Relaxed crystal structures

NaGe6As6 (C2/m), relaxed in r2SCAN:
{"group": "C2/m", "cell": {"a": 22.139, "b": 3.818, "c": 7.441, "beta": 93.79}, "sites": [["Na", "2a", 0, 0, 0], ["Ge", "4i", 0.0536, 0, 0.4694], ["Ge", "4i", 0.3194, 0, 0.3313], ["Ge", "4i", 0.3183, 0, 0.6692], ["As", "4i", 0.1172, 0, 0.7567], ["As", "4i", 0.2201, 0, 0.1587], ["As", "4i", 0.4287, 0, 0.7321]]}

NaNiAs (P4/nmm), relaxed in r2SCAN:
{"group": "P4/nmm", "origin": 2, "cell": {"a": 4.058, "c": 6.485}, "sites": [["Ni", "2a", 0.75, 0.25, 0], ["Na", "2c", 0.25, 0.25, 0.6584], ["As", "2c", 0.25, 0.25, 0.1851]]}

CsNaNi4As4 (P4/mmm), relaxed in r2SCAN:
{"group": "P4/mmm", "cell": {"a": 4.001, "c": 12.268}, "sites": [["Na", "1a", 0, 0, 0], ["Cs", "1d", 0.5, 0.5, 0.5], ["Ni", "4i", 0, 0.5, 0.2084], ["As", "2g", 0, 0, 0.3055], ["As", "2h", 0.5, 0.5, 0.1143]]}

NaNiCu3As2 (R3m), relaxed in r2SCAN:
{"group": "R3m", "cell": {"a": 4.042, "c": 23.482}, "sites": [["Na", "3a", 0, 0, 0], ["Cu", "3a", 0, 0, 0.4453], ["Cu", "3a", 0, 0, 0.5543], ["Ni", "3a", 0, 0, 0.1444], ["Cu", "3a", 0, 0, 0.8558], ["As", "3a", 0, 0, 0.2476], ["As", "3a", 0, 0, 0.7524]]}

Na2MgNiAs2 (P4/nmm), relaxed in r2SCAN:
{"group": "P4/nmm", "origin": 2, "cell": {"a": 4.256, "c": 13.432}, "sites": [["Ni", "2a", 0.75, 0.25, 0], ["Mg", "2b", 0.75, 0.25, 0.5], ["As", "2c", 0.25, 0.25, 0.079], ["As", "2c", 0.25, 0.25, 0.6185], ["Na", "2c", 0.25, 0.25, 0.3032], ["Na", "2c", 0.25, 0.25, 0.8425]]}

Na2NiRuAs2 (P4/nmm), relaxed in r2SCAN:
{"group": "P4/nmm", "origin": 2, "cell": {"a": 4.105, "c": 13.159}, "sites": [["Ni", "2a", 0.75, 0.25, 0], ["Ru", "2b", 0.75, 0.25, 0.5], ["As", "2c", 0.25, 0.25, 0.089], ["As", "2c", 0.25, 0.25, 0.5996], ["Na", "2c", 0.25, 0.25, 0.3217], ["Na", "2c", 0.25, 0.25, 0.8351]]}

Na2NiRuAs2 (P-4m2), relaxed in r2SCAN:
{"group": "P-4m2", "cell": {"a": 4.015, "c": 6.81}, "sites": [["Ni", "1a", 0, 0, 0], ["Ru", "1b", 0.5, 0.5, 0], ["As", "2g", 0, 0.5, 0.1974], ["Na", "2g", 0, 0.5, 0.6532]]}

Na2RuPdAs2 (P4/nmm), relaxed in r2SCAN:
{"group": "P4/nmm", "origin": 2, "cell": {"a": 4.19, "c": 13.384}, "sites": [["Pd", "2a", 0.75, 0.25, 0], ["Ru", "2b", 0.75, 0.25, 0.5], ["As", "2c", 0.25, 0.25, 0.1043], ["As", "2c", 0.25, 0.25, 0.5946], ["Na", "2c", 0.25, 0.25, 0.3291], ["Na", "2c", 0.25, 0.25, 0.8287]]}

Na2NiRuAs2 (Ibam), relaxed in r2SCAN:
{"group": "Ibam", "cell": {"a": 5.573, "b": 13.456, "c": 5.852}, "sites": [["Ni", "4a", 0, 0, 0.25], ["Ru", "4b", 0.5, 0, 0.25], ["As", "8j", 0.244, 0.0972, 0], ["Na", "8j", 0.2517, 0.3274, 0]]}

Na2NiRuAs2 (P21/m), relaxed in r2SCAN:
{"group": "P2_1/m", "cell": {"a": 7.966, "b": 3.956, "c": 6.951, "beta": 89.73}, "sites": [["Ru", "2e", 0.8703, 0.25, 0.0083], ["Ni", "2e", 0.3813, 0.25, -0.0069], ["As", "2e", 0.1307, 0.25, 0.1908], ["As", "2e", 0.6217, 0.25, 0.2062], ["Na", "2e", 0.1316, 0.25, 0.6483], ["Na", "2e", 0.6227, 0.25, 0.6564]]}
